Relaxed structures: 6H SiC(0001)B on Fm-3m ZrO2(111)

4 cells of SiC(0001)B on 3 of ZrO2(111), with [2-1-10] along [1-21]; the film is strained by +1.2% and +1.2% in the plane and −0.2% along its normal. The learned potential PET-MAD placed the film on the substrate, for up to three pairs of terminations. DFT then relaxed up to 6 Å on each side of the interface, with the rest of the substrate held and the rest of the film rigid, and the same atoms of each slab alone.

The interface (36 C, 42 O, 36 Si and 21 Zr atoms), relaxed in r2SCAN+rVV10:
135
Lattice="0 6.2226 0 -5.3889 -3.1113 0 0 0 56" pbc="T T F"
O -5.386 -1.037 6.893
O -3.59 2.074 6.893
O -1.793 5.186 6.893
Zr -3.594 -0.008 7.687
Zr -1.798 3.103 7.687
Zr -0.002 6.214 7.687
O -5.387 1.035 8.427
O -1.794 1.035 8.427
O -3.591 4.146 8.427
O -3.592 -0.002 9.835
O -5.388 3.109 9.835
O -1.796 3.109 9.835
Zr -3.597 -2.076 10.581
Zr -1.801 1.035 10.581
Zr -0.004 4.146 10.581
O -5.388 -1.039 11.31
O -3.592 2.073 11.31
O -1.796 5.184 11.31
O -3.593 -2.074 12.78
O -1.796 1.037 12.78
O 0 4.148 12.78
Zr -1.796 -1.037 13.513
Zr -3.593 2.074 13.513
Zr 0 2.074 13.513
O -3.593 0 14.246
O 0 0 14.246
O -1.796 3.111 14.246
O -1.796 -1.037 15.713
O -3.593 2.074 15.713
O 0 2.074 15.713
Zr -3.593 0 16.446
Zr 0 0 16.446
Zr -1.796 3.111 16.446
O -3.593 -2.074 17.18
O -1.796 1.037 17.18
O 0 4.148 17.18
O -3.593 0 18.646
O 0 0 18.646
O -1.796 3.111 18.646
Zr -3.593 -2.074 19.38
Zr -1.796 1.037 19.38
Zr 0 4.148 19.38
O -1.796 -1.037 20.113
O -3.593 2.074 20.113
O 0 2.074 20.113
O -3.593 -2.074 21.536
O 0 4.149 21.537
O -1.796 1.038 21.635
Zr -1.797 -1.016 22.302
Zr -3.575 2.065 22.303
Zr -0.018 2.064 22.302
O -3.725 -0.076 23.018
O -5.256 3.036 23.018
O -1.797 3.265 23.018
O -1.795 -0.67 24.566
O -3.277 1.89 24.566
O -0.319 1.894 24.565
Zr -3.813 -0.127 25.178
Zr -5.169 2.986 25.18
Zr -1.798 3.366 25.179
O -3.593 -2.073 25.438
O -0.001 4.149 25.451
C -4.443 -0.478 27.602
C -4.55 2.617 27.601
C -1.788 4.09 27.602
O -1.798 1.04 27.755
Si -5.295 -2.032 28.227
Si -2.708 -0.618 28.227
Si -2.779 2.658 28.227
Si -0.001 4.15 28.196
C -2.674 -0.516 30.109
C -0.012 1.059 30.109
C -2.707 2.577 30.109
C -0.002 4.151 30.123
Si -4.489 -0.501 30.722
Si -1.798 1.04 30.729
Si -4.507 2.59 30.723
Si -1.786 4.141 30.723
C -4.488 -0.516 32.617
C -1.798 1.04 32.619
C -4.494 2.599 32.617
C -1.8 4.148 32.618
Si -3.594 -2.071 33.233
Si -0.9 -0.516 33.233
Si -3.594 1.04 33.233
Si -0.9 2.596 33.233
C -3.595 -2.071 35.121
C -0.901 -0.516 35.121
C -3.595 1.04 35.121
C -0.901 2.596 35.121
Si -2.697 -0.516 35.745
Si -0.003 1.04 35.745
Si -2.697 2.596 35.745
Si -0.003 4.151 35.745
C -2.697 -0.515 37.639
C -0.003 1.04 37.639
C -2.697 2.596 37.639
C -0.003 4.152 37.639
Si -3.595 -2.071 38.254
Si -0.9 -0.515 38.254
Si -3.595 1.041 38.254
Si -0.9 2.596 38.254
C -3.594 -2.071 40.144
C -0.899 -0.515 40.144
C -3.594 1.04 40.144
C -0.899 2.596 40.144
Si -4.491 -0.515 40.762
Si -1.797 1.041 40.762
Si -4.491 2.596 40.762
Si -1.797 4.152 40.762
C -4.49 -0.515 42.65
C -1.796 1.04 42.65
C -4.49 2.596 42.65
C -1.796 4.152 42.65
Si -5.388 -2.07 43.273
Si -2.694 -0.515 43.273
Si -5.388 1.041 43.273
Si -2.694 2.596 43.273
C -2.693 -0.515 45.218
C -0.009 1.057 45.171
C -2.673 2.596 45.17
C -0.009 4.135 45.169
Si -4.49 2.595 45.644
Si -4.497 -0.515 45.811
Si -1.791 1.046 45.811
Si -1.791 4.146 45.812
C -4.492 2.595 47.426
C -4.509 -0.518 47.788
C -1.789 1.054 47.79
C -1.788 4.137 47.791
Si -3.629 1.101 48.238
Si -3.629 4.086 48.24
Si -0.825 5.707 48.242
Si -0.898 2.595 48.485
C -4.489 2.596 49.121

The strained slab of 6H SiC(0001)B alone (36 C and 36 Si atoms), relaxed in r2SCAN+rVV10:
72
Lattice="0 6.2226 0 -5.3889 -3.1113 0 0 0 34.56" pbc="T T F"
C -4.516 -0.474 6.556
C -4.516 2.562 6.558
C -1.756 4.155 6.559
Si -5.128 -2.067 7.076
Si -2.831 -0.741 7.075
Si -2.83 2.827 7.075
Si -0.003 4.155 7.096
C -2.688 -0.496 8.969
C -0.022 1.044 8.969
C -2.688 2.582 8.969
C -0.003 4.155 9.022
Si -4.504 -0.495 9.569
Si -1.8 1.043 9.568
Si -4.504 2.581 9.569
Si -1.779 4.155 9.569
C -4.49 -0.518 11.473
C -1.799 1.044 11.467
C -4.49 2.605 11.473
C -1.806 4.155 11.473
Si -3.596 -2.068 12.08
Si -0.901 -0.512 12.08
Si -3.596 1.044 12.08
Si -0.901 2.599 12.08
C -3.597 -2.067 13.968
C -0.902 -0.512 13.968
C -3.597 1.044 13.968
C -0.902 2.599 13.968
Si -2.699 -0.512 14.592
Si -0.004 1.044 14.592
Si -2.699 2.599 14.592
Si -0.004 4.155 14.592
C -2.699 -0.512 16.486
C -0.004 1.044 16.486
C -2.699 2.599 16.486
C -0.004 4.155 16.486
Si -3.596 -2.067 17.101
Si -0.902 -0.511 17.101
Si -3.596 1.044 17.101
Si -0.902 2.6 17.101
C -3.595 -2.067 18.991
C -0.901 -0.512 18.991
C -3.595 1.044 18.991
C -0.901 2.599 18.991
Si -4.493 -0.511 19.609
Si -1.798 1.044 19.609
Si -4.493 2.6 19.609
Si -1.798 4.156 19.609
C -4.492 -0.512 21.497
C -1.798 1.044 21.497
C -4.492 2.6 21.497
C -1.798 4.155 21.497
Si -2.695 -0.511 22.121
Si -0.001 1.044 22.121
Si -2.695 2.6 22.121
Si -0.001 4.156 22.121
C -0.011 1.061 24.018
C -2.674 2.599 24.017
C -0.011 4.138 24.017
C -2.695 -0.511 24.065
Si -4.491 2.599 24.492
Si -4.499 -0.512 24.658
Si -1.793 1.05 24.659
Si -1.793 4.15 24.659
C -4.494 2.598 26.273
C -4.51 -0.514 26.635
C -1.791 1.058 26.637
C -1.789 4.14 26.638
Si -3.631 1.105 27.085
Si -3.63 4.09 27.088
Si -0.827 5.711 27.089
Si -0.9 2.598 27.332
C -4.491 2.599 27.968

The interface (36 C, 42 O, 36 Si and 21 Zr atoms), relaxed in r2SCAN+rVV10:
135
Lattice="0 6.2226 0 -5.3889 -3.1113 0 0 0 56" pbc="T T F"
O -5.386 -1.037 6.841
O -3.59 2.074 6.841
O -1.793 5.186 6.841
Zr -3.594 -0.008 7.636
Zr -1.798 3.103 7.636
Zr -0.002 6.214 7.636
O -5.387 1.035 8.376
O -1.794 1.035 8.376
O -3.591 4.146 8.376
O -3.592 -0.002 9.783
O -5.388 3.109 9.783
O -1.796 3.109 9.783
Zr -3.597 -2.076 10.529
Zr -1.801 1.035 10.529
Zr -0.004 4.146 10.529
O -5.388 -1.039 11.258
O -3.592 2.073 11.258
O -1.796 5.184 11.258
O -3.593 -2.074 12.728
O -1.796 1.037 12.728
O 0 4.148 12.728
Zr -1.796 -1.037 13.461
Zr -3.593 2.074 13.461
Zr 0 2.074 13.461
O -3.593 0 14.194
O 0 0 14.194
O -1.796 3.111 14.194
O -1.796 -1.037 15.661
O -3.593 2.074 15.661
O 0 2.074 15.661
Zr -3.593 0 16.394
Zr 0 0 16.394
Zr -1.796 3.111 16.394
O -3.593 -2.074 17.128
O -1.796 1.037 17.128
O 0 4.148 17.128
O -3.593 0 18.595
O 0 0 18.595
O -1.796 3.111 18.595
Zr -3.593 -2.074 19.328
Zr -1.796 1.037 19.328
Zr 0 4.148 19.328
O -1.796 -1.037 20.061
O -3.593 2.074 20.061
O 0 2.074 20.061
O -5.388 1.037 21.53
O -1.796 1.037 21.526
O -3.592 4.146 21.58
Zr -5.386 -1.04 22.267
Zr -1.799 -1.039 22.267
Zr -3.592 2.075 22.265
O -0.064 -0.033 23.023
O -3.588 0.068 23.019
O -1.736 3.073 23.023
O -5.282 -1.087 24.444
O -3.602 2.182 24.44
O -1.892 5.12 24.446
Zr -3.594 0.127 25.152
Zr -1.685 3.051 25.155
Zr -0.107 6.156 25.154
O -1.794 1.038 25.786
O 0.001 4.147 25.826
O -3.595 4.133 26.104
Si -3.595 4.127 27.779
C -4.427 -0.634 28.648
C -4.447 2.675 28.646
C -1.913 4.112 28.647
C -1.799 1.012 28.805
Si -0.003 4.125 29.068
Si -2.648 -0.464 29.387
Si -0.095 1.017 29.387
Si -2.655 2.487 29.386
C -0.003 4.124 31.086
C -5.384 -2.096 31.254
C -2.699 -0.552 31.254
C -2.704 2.574 31.253
Si -3.607 1.011 31.821
Si -0.897 2.579 31.822
Si -0.894 5.67 31.822
Si -3.596 4.123 31.852
C -3.596 1.012 33.731
C -0.901 2.568 33.731
C -3.596 4.124 33.731
C -0.901 5.679 33.731
Si -2.698 -0.543 34.346
Si -0.003 1.012 34.346
Si -2.698 2.568 34.346
Si -0.003 4.124 34.346
C -2.698 -0.544 36.235
C -0.004 1.012 36.235
C -2.698 2.567 36.235
C -0.004 4.123 36.235
Si -4.495 -0.544 36.854
Si -1.8 1.012 36.854
Si -4.495 2.567 36.854
Si -1.8 4.123 36.854
C -4.496 -0.544 38.742
C -1.802 1.012 38.742
C -4.496 2.567 38.742
C -1.802 4.123 38.742
Si -3.598 1.012 39.366
Si -0.904 2.567 39.366
Si -3.598 4.123 39.366
Si -0.904 5.679 39.366
C -3.598 1.012 41.26
C -0.903 2.568 41.26
C -3.598 4.123 41.26
C -0.903 5.679 41.26
Si -4.495 -0.543 41.875
Si -1.801 1.012 41.875
Si -4.495 2.568 41.875
Si -1.801 4.124 41.875
C -4.494 -0.544 43.765
C -1.8 1.012 43.765
C -4.494 2.568 43.765
C -1.8 4.123 43.765
Si -2.697 -0.543 44.383
Si -0.003 1.012 44.383
Si -2.697 2.568 44.383
Si -0.003 4.124 44.383
C -2.698 -0.544 46.285
C -5.388 1.01 46.285
C 0 1.014 46.284
C -2.696 2.568 46.267
Si -0.898 5.68 46.811
Si -3.576 1.041 46.925
Si -0.93 2.567 46.922
Si -3.577 4.096 46.926
C -3.614 -2.065 48.784
C -3.614 0.98 48.785
C -0.86 2.569 48.779
C -0.9 5.681 48.811
Si -5.362 -2.047 49.017
Si -2.754 -0.543 49.017
Si -5.362 0.964 49.017

The strained slab of 6H SiC(0001)B alone (36 C and 36 Si atoms), relaxed in r2SCAN+rVV10:
72
Lattice="0 6.2226 0 -5.3889 -3.1113 0 0 0 34.56" pbc="T T F"
Si -3.596 4.122 6.694
C -4.439 -0.64 7.571
C -4.439 2.662 7.571
C -1.909 4.122 7.571
C -1.8 1.011 7.663
Si -0.003 4.122 7.94
Si -2.641 -0.447 8.26
Si -0.116 1.011 8.26
Si -2.641 2.469 8.26
C -0.003 4.122 9.966
C -5.382 -2.1 10.13
C -2.702 -0.553 10.13
C -2.702 2.575 10.13
Si -3.608 1.011 10.7
Si -0.895 2.578 10.7
Si -3.596 4.122 10.727
Si -0.895 5.667 10.7
C -3.595 1.011 12.606
C -0.901 2.567 12.606
C -3.595 4.122 12.606
C -0.901 5.678 12.606
Si -2.697 -0.545 13.221
Si -0.003 1.011 13.221
Si -2.697 2.567 13.221
Si -0.003 4.122 13.221
C -2.698 -0.545 15.111
C -0.004 1.01 15.111
C -2.698 2.566 15.111
C -0.004 4.122 15.111
Si -4.495 -0.545 15.729
Si -1.8 1.01 15.729
Si -4.495 2.566 15.729
Si -1.8 4.122 15.729
C -4.496 -0.545 17.617
C -1.801 1.011 17.617
C -4.496 2.566 17.617
C -1.801 4.122 17.617
Si -3.598 1.01 18.241
Si -0.903 2.566 18.241
Si -3.598 4.122 18.241
Si -0.903 5.677 18.241
C -3.598 1.011 20.135
C -0.903 2.566 20.135
C -3.598 4.122 20.135
C -0.903 5.678 20.135
Si -4.495 -0.544 20.75
Si -1.801 1.011 20.75
Si -4.495 2.567 20.75
Si -1.801 4.122 20.75
C -4.494 -0.545 22.64
C -1.8 1.011 22.64
C -4.494 2.566 22.64
C -1.8 4.122 22.64
Si -2.697 -0.545 23.258
Si -0.003 1.011 23.258
Si -2.697 2.567 23.258
Si -0.003 4.122 23.258
C -2.696 2.567 25.142
C -2.698 -0.545 25.16
C -5.388 1.008 25.16
C 0 1.012 25.159
Si -0.898 5.678 25.686
Si -3.576 1.04 25.801
Si -0.93 2.566 25.797
Si -3.577 4.095 25.801
C -3.614 -2.066 27.66
C -3.614 0.978 27.66
C -0.86 2.568 27.654
C -0.9 5.679 27.687
Si -5.362 -2.048 27.892
Si -2.754 -0.544 27.892
Si -5.362 0.962 27.892

The interface (36 C, 42 O, 36 Si and 21 Zr atoms), relaxed in r2SCAN+rVV10:
135
Lattice="0 6.2226 0 -5.3889 -3.1113 0 0 0 56" pbc="T T F"
O -5.386 -1.037 6.86
O -3.59 2.074 6.86
O -1.793 5.186 6.86
Zr -3.594 -0.008 7.655
Zr -1.798 3.103 7.655
Zr -0.002 6.214 7.655
O -5.387 1.035 8.395
O -1.794 1.035 8.395
O -3.591 4.146 8.395
O -3.592 -0.002 9.802
O -5.388 3.109 9.802
O -1.796 3.109 9.802
Zr -3.597 -2.076 10.548
Zr -1.801 1.035 10.548
Zr -0.004 4.146 10.548
O -5.388 -1.039 11.277
O -3.592 2.073 11.277
O -1.796 5.184 11.277
O -3.593 -2.074 12.747
O -1.796 1.037 12.747
O 0 4.148 12.747
Zr -1.796 -1.037 13.48
Zr -3.593 2.074 13.48
Zr 0 2.074 13.48
O -3.593 0 14.213
O 0 0 14.213
O -1.796 3.111 14.213
O -1.796 -1.037 15.68
O -3.593 2.074 15.68
O 0 2.074 15.68
Zr -3.593 0 16.413
Zr 0 0 16.413
Zr -1.796 3.111 16.413
O -3.593 -2.074 17.147
O -1.796 1.037 17.147
O 0 4.148 17.147
O -3.593 0 18.613
O 0 0 18.613
O -1.796 3.111 18.613
Zr -3.593 -2.074 19.347
Zr -1.796 1.037 19.347
Zr 0 4.148 19.347
O -1.796 -1.037 20.08
O -3.593 2.074 20.08
O 0 2.074 20.08
O -3.592 -2.074 21.544
O -1.796 1.037 21.548
O 0 4.145 21.599
Zr -5.388 -1.037 22.283
Zr -3.596 2.071 22.285
Zr -1.794 5.182 22.285
O -5.384 -3.045 23.034
O -3.531 -0.038 23.041
O -1.861 3.078 23.04
O -3.691 2.008 24.464
O -0.01 2.179 24.454
O -1.687 5.135 24.461
Zr -3.482 -0.061 25.173
Zr -0.002 0.127 25.168
Zr -1.903 3.045 25.171
O -3.59 -2.073 25.8
O -1.797 1.035 25.841
O -0.003 4.124 26.119
Si -0.005 4.114 27.793
C -3.71 0.987 28.654
C -0.857 2.661 28.655
C -0.838 5.575 28.656
C -3.598 4.109 28.807
Si -1.801 1 29.083
Si -4.451 -0.642 29.399
Si -4.446 2.636 29.401
Si -1.897 4.114 29.401
C -1.802 0.999 31.099
C -4.5 -0.555 31.269
C -4.496 2.549 31.27
C -1.798 4.112 31.271
Si -3.589 0.997 31.826
Si -0.909 2.547 31.826
Si -0.907 5.674 31.826
Si -3.598 4.11 31.86
C -3.598 0.998 33.73
C -0.903 2.554 33.73
C -3.598 4.109 33.73
C -0.903 5.665 33.73
Si -2.7 -0.558 34.349
Si -0.006 0.998 34.349
Si -2.7 2.554 34.349
Si -0.006 4.109 34.349
C -2.701 -0.557 36.237
C -0.007 0.998 36.237
C -2.701 2.554 36.237
C -0.007 4.109 36.237
Si -4.498 -0.558 36.861
Si -1.803 0.998 36.861
Si -4.498 2.554 36.861
Si -1.803 4.109 36.861
C -4.497 -0.557 38.755
C -1.803 0.998 38.755
C -4.497 2.554 38.755
C -1.803 4.109 38.755
Si -2.701 -0.557 39.37
Si -0.006 0.999 39.37
Si -2.701 2.554 39.37
Si -0.006 4.11 39.37
C -2.7 -0.558 41.259
C -0.005 0.998 41.259
C -2.7 2.554 41.259
C -0.005 4.109 41.259
Si -3.597 0.999 41.877
Si -0.903 2.554 41.877
Si -3.597 4.11 41.877
Si -0.903 5.666 41.877
C -3.596 0.998 43.766
C -0.902 2.554 43.766
C -3.596 4.11 43.766
C -0.902 5.665 43.766
Si -4.494 -0.557 44.389
Si -1.8 0.999 44.389
Si -4.494 2.555 44.389
Si -1.8 4.11 44.389
C -4.497 -0.556 46.296
C -1.801 0.998 46.272
C -4.498 2.55 46.297
C -1.797 4.109 46.296
Si -3.597 4.109 46.828
Si -3.603 0.997 46.918
Si -0.9 2.559 46.92
Si -0.9 5.66 46.921
C -0.928 -0.52 48.806
C -3.547 0.993 48.799
C -0.927 2.505 48.803
C -3.598 4.104 48.843
Si -2.676 -0.521 49.079
Si -0.051 0.993 49.078
Si -2.675 2.507 49.077

The strained slab of 6H SiC(0001)B alone (36 C and 36 Si atoms), relaxed in r2SCAN+rVV10:
72
Lattice="0 6.2226 0 -5.3889 -3.1113 0 0 0 34.56" pbc="T T F"
Si -2.703 2.544 6.661
C -3.545 1.084 7.539
C -1.017 2.544 7.539
C -3.546 4.004 7.539
C -0.906 5.655 7.627
Si -4.499 -0.568 7.915
Si -1.747 0.889 8.233
Si -4.614 2.544 8.233
Si -1.747 4.199 8.233
C -4.499 -0.567 9.938
C -1.808 0.994 10.107
C -4.492 2.544 10.107
C -1.808 4.093 10.107
Si -3.605 0.981 10.662
Si -0.898 2.544 10.662
Si -3.605 4.107 10.662
Si -0.906 5.655 10.694
C -3.601 0.989 12.564
C -0.906 2.544 12.564
C -3.601 4.1 12.564
C -0.906 5.655 12.564
Si -2.703 -0.567 13.183
Si -0.009 0.988 13.183
Si -2.703 2.544 13.183
Si -0.009 4.1 13.183
C -2.704 -0.567 15.071
C -0.01 0.989 15.071
C -2.704 2.544 15.071
C -0.01 4.1 15.071
Si -4.501 -0.567 15.695
Si -1.806 0.989 15.695
Si -4.501 2.544 15.695
Si -1.806 4.1 15.695
C -4.5 -0.567 17.589
C -1.806 0.989 17.589
C -4.5 2.544 17.589
C -1.806 4.1 17.589
Si -2.704 -0.566 18.204
Si -0.009 0.989 18.204
Si -2.704 2.545 18.204
Si -0.009 4.101 18.204
C -2.702 -0.567 20.093
C -0.008 0.989 20.093
C -2.702 2.544 20.093
C -0.008 4.1 20.093
Si -3.6 0.989 20.712
Si -0.906 2.545 20.712
Si -3.6 4.101 20.712
Si -0.906 5.656 20.712
C -3.599 0.989 22.6
C -0.905 2.544 22.6
C -3.599 4.1 22.6
C -0.905 5.656 22.6
Si -4.497 -0.566 23.223
Si -1.803 0.989 23.223
Si -4.497 2.545 23.223
Si -1.803 4.101 23.223
C -4.5 -0.565 25.13
C -1.804 0.989 25.106
C -4.501 2.541 25.131
C -1.8 4.1 25.13
Si -3.6 4.099 25.662
Si -3.606 0.987 25.752
Si -0.903 2.549 25.754
Si -0.903 5.65 25.755
C -0.931 -0.529 27.64
C -3.55 0.984 27.633
C -0.93 2.496 27.637
C -3.6 4.095 27.676
Si -2.679 -0.531 27.913
Si -0.054 0.984 27.912
Si -2.678 2.498 27.911
